Relaxed crystal structures

InGaTe2 (P63mc), relaxed in HSE06:
{"group": "P6_3mc", "cell": {"a": 4.206, "c": 18.696}, "sites": [["In", "2b", "1/3", "2/3", 0.177], ["Ga", "2b", "1/3", "2/3", 0.3175], ["Te", "2b", "1/3", "2/3", 0.6006], ["Te", "2b", "1/3", "2/3", 0.8822]]}

InAlTe2 (P63mc), relaxed in HSE06:
{"group": "P6_3mc", "cell": {"a": 4.208, "c": 18.982}, "sites": [["In", "2b", "1/3", "2/3", 0.177], ["Al", "2b", "1/3", "2/3", 0.3175], ["Te", "2b", "1/3", "2/3", 0.6014], ["Te", "2b", "1/3", "2/3", 0.8805]]}

InGaTe2 (Pnnm), relaxed in HSE06:
{"group": "Pnnm", "cell": {"a": 7.302, "b": 18.812, "c": 4.202}, "sites": [["In", "4g", 0.3305, 0.1852, 0], ["Ga", "4g", 0.334, 0.3248, 0], ["Te", "4g", 0.6725, 0.1112, 0], ["Te", "4g", 0.6571, 0.3906, 0]]}

In2GaTe3 (C2/m), relaxed in HSE06:
{"group": "C2/m", "cell": {"a": 19.631, "b": 4.254, "c": 11.432, "beta": 110.17}, "sites": [["Ga", "4i", 0.0596, 0, 0.5836], ["In", "4i", 0.6376, 0, 0.9177], ["In", "4i", 0.7405, 0, 0.8013], ["Te", "4i", 0.0406, 0, 0.8064], ["Te", "4i", 0.6384, 0, 0.5539], ["Te", "4i", 0.66, 0, 0.1761]]}
